Relaxed crystal structures

Sc5SiS4 (I4/m), relaxed in r2SCAN:
{"group": "I4/m", "cell": {"a": 8.34, "c": 5.26}, "sites": [["Sc", "2a", 0, 0, 0], ["Sc", "8h", 0.2035, 0.4022, 0], ["Si", "2b", 0, 0, 0.5], ["S", "8h", 0.0995, 0.6981, 0]]}

BaGa2SiS6 (P1), relaxed in r2SCAN:
{"group": "P1", "cell": {"a": 6.167, "b": 6.251, "c": 6.412, "alpha": 99.25, "beta": 104.03, "gamma": 98.06}, "sites": [["Ba", "1a", 0, 0, 0], ["Ga", "1a", 0.5269, 0.3882, 0.8246], ["Ga", "1a", 0.7881, 0.527, 0.418], ["Si", "1a", 0.3709, 0.8157, 0.5566], ["S", "1a", 0.1132, 0.5954, 0.2998], ["S", "1a", 0.2443, 0.1177, 0.5805], ["S", "1a", 0.4237, 0.7284, 0.8695], ["S", "1a", 0.5669, 0.2587, 0.1388], ["S", "1a", 0.6794, 0.8636, 0.4655], ["S", "1a", 0.8668, 0.4395, 0.7527]]}

Zn2SiS4 (I-42m), relaxed in r2SCAN:
{"group": "I-42m", "cell": {"a": 5.47, "c": 9.676}, "sites": [["Zn", "4d", 0, 0.5, 0.25], ["Si", "2a", 0, 0, 0], ["S", "8i", 0.2352, 0.2352, 0.1146]]}

Zn2SiS4 (I-4), relaxed in r2SCAN:
{"group": "I-4", "cell": {"a": 5.156, "c": 10.555}, "sites": [["Si", "2a", 0, 0, 0], ["Zn", "2b", 0, 0, 0.5], ["Zn", "2c", 0, 0.5, 0.25], ["S", "8g", 0.2437, 0.2206, 0.1238]]}

Ag2MgSiS4 (I-42m), relaxed in r2SCAN:
{"group": "I-42m", "cell": {"a": 5.467, "c": 11.603}, "sites": [["Ag", "4d", 0, 0.5, 0.25], ["Mg", "2a", 0, 0, 0], ["Si", "2b", 0, 0, 0.5], ["S", "8i", 0.2238, 0.2238, 0.3916]]}

Ag2MgSiS4 (Pc), relaxed in r2SCAN:
{"group": "Pn", "cell": {"a": 7.921, "b": 6.729, "c": 6.519, "beta": 90.3}, "sites": [["Ag", "2a", 0.25, 0.3191, 0], ["Mg", "2a", 0.7422, 0.3171, -0.0127], ["Ag", "2a", 0.0009, 0.8503, -0.0149], ["Si", "2a", 0.4957, 0.8183, -0.0164], ["S", "2a", 0.2189, 0.3318, 0.3845], ["S", "2a", 0.7744, 0.321, 0.3634], ["S", "2a", 0.0013, 0.8823, 0.3762], ["S", "2a", 0.4897, 0.8083, 0.3102]]}

Sr2SiS4 (P21/m), relaxed in r2SCAN:
{"group": "P2_1/m", "cell": {"a": 6.602, "b": 6.659, "c": 8.261, "beta": 108.25}, "sites": [["Sr", "2e", 0.216, 0.25, 0.0482], ["Sr", "2e", 0.2751, 0.25, 0.5707], ["Si", "2e", 0.7788, 0.25, 0.2033], ["S", "2e", 0.5827, 0.25, 0.3644], ["S", "2e", 0.6134, 0.25, 0.9382], ["S", "4f", 0.0101, 0.5016, 0.737]]}

CuInSiS4 (I-4), relaxed in r2SCAN:
{"group": "I-4", "cell": {"a": 5.597, "c": 9.74}, "sites": [["Cu", "2a", 0, 0, 0], ["In", "2b", 0, 0, 0.5], ["Si", "2c", 0, 0.5, 0.25], ["S", "8g", 0.2167, 0.2547, 0.1375]]}

HgZnSiS4 (I-4), relaxed in r2SCAN:
{"group": "I-4", "cell": {"a": 5.719, "c": 9.705}, "sites": [["Zn", "2a", 0, 0, 0], ["Hg", "2b", 0, 0, 0.5], ["Si", "2c", 0, 0.5, 0.25], ["S", "8g", 0.2116, 0.2552, 0.1409]]}

CuInSiS4 (I-4), relaxed in r2SCANh:
{"group": "I-4", "cell": {"a": 5.593, "c": 9.739}, "sites": [["Cu", "2a", 0, 0, 0], ["In", "2b", 0, 0, 0.5], ["Si", "2c", 0, 0.5, 0.25], ["S", "8g", 0.2177, 0.2567, 0.1376]]}
